Relaxed crystal structures

Mg2SbN3 (C2/m), relaxed in r2SCAN:
{"group": "C2/m", "cell": {"a": 5.392, "b": 9.332, "c": 5.414, "beta": 109.48}, "sites": [["Sb", "4g", 0, 0.1673, 0], ["Mg", "2b", 0, 0.5, 0], ["Mg", "2c", 0, 0, 0.5], ["Mg", "4h", 0, 0.6633, 0.5], ["N", "4i", 0.2305, 0, 0.2386], ["N", "8j", 0.2536, 0.3257, 0.2354]]}

Mg2NF (I41/amd), relaxed in r2SCAN:
{"group": "I4_1/amd", "origin": 2, "cell": {"a": 4.173, "c": 10.054}, "sites": [["Mg", "8e", 0, 0.25, 0.0874], ["N", "4a", 0, 0.75, 0.125], ["F", "4b", 0, 0.25, 0.375]]}
